Relaxed crystal structures

HfZr5N5 (C2/m), relaxed in PBEsol:
{"group": "C2/m", "cell": {"a": 10.182, "b": 4.552, "c": 6.414, "beta": 108.66}, "sites": [["Hf", "2a", 0, 0, 0], ["Zr", "2c", 0, 0, 0.5], ["Zr", "4i", 0.3252, 0, 0.6683], ["Zr", "4i", 0.3292, 0, 0.1607], ["N", "2b", 0, 0.5, 0], ["N", "4i", 0.163, 0, 0.3281], ["N", "4i", 0.164, 0, 0.8366]]}

HfZr5BC5 (C2/m), no spin, relaxed in r2SCAN:
{"group": "C2/m", "cell": {"a": 10.565, "b": 4.729, "c": 6.686, "beta": 108.37}, "sites": [["Hf", "2a", 0, 0, 0], ["Zr", "2c", 0, 0, 0.5], ["Zr", "4i", 0.3292, 0, 0.6699], ["Zr", "4i", 0.331, 0, 0.1602], ["C", "2b", 0, 0.5, 0], ["C", "4i", 0.1653, 0, 0.3301], ["C", "4i", 0.1669, 0, 0.8362], ["B", "2d", 0, 0.5, 0.5]]}

HfZr5C5 (C2/m), no spin, relaxed in r2SCAN:
{"group": "C2/m", "cell": {"a": 10.5, "b": 4.696, "c": 6.661, "beta": 108.48}, "sites": [["Hf", "2a", 0, 0, 0], ["Zr", "2c", 0, 0, 0.5], ["Zr", "4i", 0.3252, 0, 0.672], ["Zr", "4i", 0.3302, 0, 0.155], ["C", "2b", 0, 0.5, 0], ["C", "4i", 0.1659, 0, 0.3346], ["C", "4i", 0.1669, 0, 0.8332]]}

HfZr5BN5 (C2/m), no spin, relaxed in r2SCAN:
{"group": "C2/m", "cell": {"a": 10.338, "b": 4.612, "c": 6.565, "beta": 108.31}, "sites": [["Hf", "2a", 0, 0, 0], ["Zr", "2c", 0, 0, 0.5], ["Zr", "4i", 0.331, 0, 0.6642], ["Zr", "4i", 0.3344, 0, 0.1667], ["N", "2b", 0, 0.5, 0], ["N", "4i", 0.1632, 0, 0.3221], ["N", "4i", 0.1623, 0, 0.8396], ["B", "2d", 0, 0.5, 0.5]]}
